Relaxed crystal structures

Sm2(CN2)3 (R-3c), no spin, relaxed in r2SCAN+rVV10:
{"group": "R-3c", "cell": {"a": 6.628, "c": 30.037}, "sites": [["Sm", "12c", 0, 0, 0.1624], ["C", "18e", 0.2865, 0, 0.25], ["N", "36f", 0.0104, 0.4216, 0.9546]]}

LiPr2(CN2)2F3 (C2/c), relaxed in r2SCAN+rVV10:
{"group": "C2/c", "cell": {"a": 11.596, "b": 6.552, "c": 8.479, "beta": 114.99}, "sites": [["Li", "4e", 0, 0.0915, 0.25], ["Pr", "8f", 0.213, 0.4953, 0.3321], ["C", "8f", 0.0241, 0.2501, 0.9529], ["N", "8f", 0.0859, 0.2003, 0.6332], ["N", "8f", 0.1364, 0.3002, 0.0362], ["F", "4e", 0, 0.3918, 0.25], ["F", "8f", 0.1862, 0.1223, 0.3654]]}

PbCN2 (R-3m), relaxed in r2SCAN+rVV10:
{"group": "R-3m", "cell": {"a": 3.933, "c": 15.276}, "sites": [["Pb", "3a", 0, 0, 0], ["C", "3b", 0, 0, 0.5], ["N", "6c", 0, 0, 0.4195]]}
